Relaxed crystal structures

La2UTe4 (I-42d), relaxed in r2SCAN+rVV10:
{"group": "I-42d", "cell": {"a": 9.601, "c": 9.563}, "sites": [["La", "8d", 0.3733, 0.25, 0.125], ["U", "4a", 0, 0, 0], ["Te", "16e", 0.0745, 0.1753, 0.2964]]}

Zr2TiTe4 (C2/m), relaxed in r2SCAN+rVV10:
{"group": "C2/m", "cell": {"a": 15.135, "b": 3.891, "c": 7.023, "beta": 116.8}, "sites": [["Zr", "4i", 0.2517, 0, 0.2852], ["Ti", "2a", 0, 0, 0], ["Te", "4i", 0.1067, 0, 0.4434], ["Te", "4i", 0.3734, 0, 0.0432]]}

AlV4Te8 (F-43m), relaxed in r2SCAN+rVV10:
{"group": "F-43m", "cell": {"a": 11.102}, "sites": [["Al", "4a", 0, 0, 0], ["V", "16e", 0.3915, 0.3915, 0.3915], ["Te", "16e", 0.1362, 0.1362, 0.1362], ["Te", "16e", 0.6299, 0.6299, 0.6299]]}

AlV4Te8 (C2/m), relaxed in r2SCAN+rVV10:
{"group": "C2/m", "cell": {"a": 13.119, "b": 7.828, "c": 9.281, "beta": 136.28}, "sites": [["Al", "2a", 0, 0, 0], ["V", "4i", 0.2389, 0, 0.5302], ["V", "4h", 0, 0.2118, 0.5], ["Te", "4i", 0.3104, 0, 0.3034], ["Te", "4i", 0.7767, 0, 0.2029], ["Te", "8j", 0.5431, 0.2502, 0.2533]]}
